Relaxed crystal structures

W3Al (Pm-3n), relaxed in r2SCAN:
{"group": "Pm-3n", "cell": {"a": 4.972}, "sites": [["W", "6c", 0.25, 0, 0.5], ["Al", "2a", 0, 0, 0]]}

Ag3Al (Pm-3m), relaxed in r2SCAN:
{"group": "Pm-3m", "cell": {"a": 4.053}, "sites": [["Ag", "3c", 0, 0.5, 0.5], ["Al", "1a", 0, 0, 0]]}

Pa3Al (I4/mmm), relaxed in r2SCAN:
{"group": "I4/mmm", "cell": {"a": 4.501, "c": 8.983}, "sites": [["Pa", "2a", 0, 0, 0], ["Pa", "4d", 0, 0.5, 0.25], ["Al", "2b", 0, 0, 0.5]]}

Pa3Al (Pm-3m), relaxed in r2SCAN:
{"group": "Pm-3m", "cell": {"a": 4.518}, "sites": [["Pa", "3c", 0, 0.5, 0.5], ["Al", "1a", 0, 0, 0]]}

Mo3Al (Pm-3n), relaxed in r2SCAN:
{"group": "Pm-3n", "cell": {"a": 4.946}, "sites": [["Mo", "6c", 0.25, 0, 0.5], ["Al", "2a", 0, 0, 0]]}

Ti3Al (P63/mmc), relaxed in r2SCAN:
{"group": "P6_3/mmc", "cell": {"a": 5.747, "c": 4.631}, "sites": [["Ti", "6h", 0.8298, 0.6596, 0.25], ["Al", "2c", "1/3", "2/3", 0.25]]}
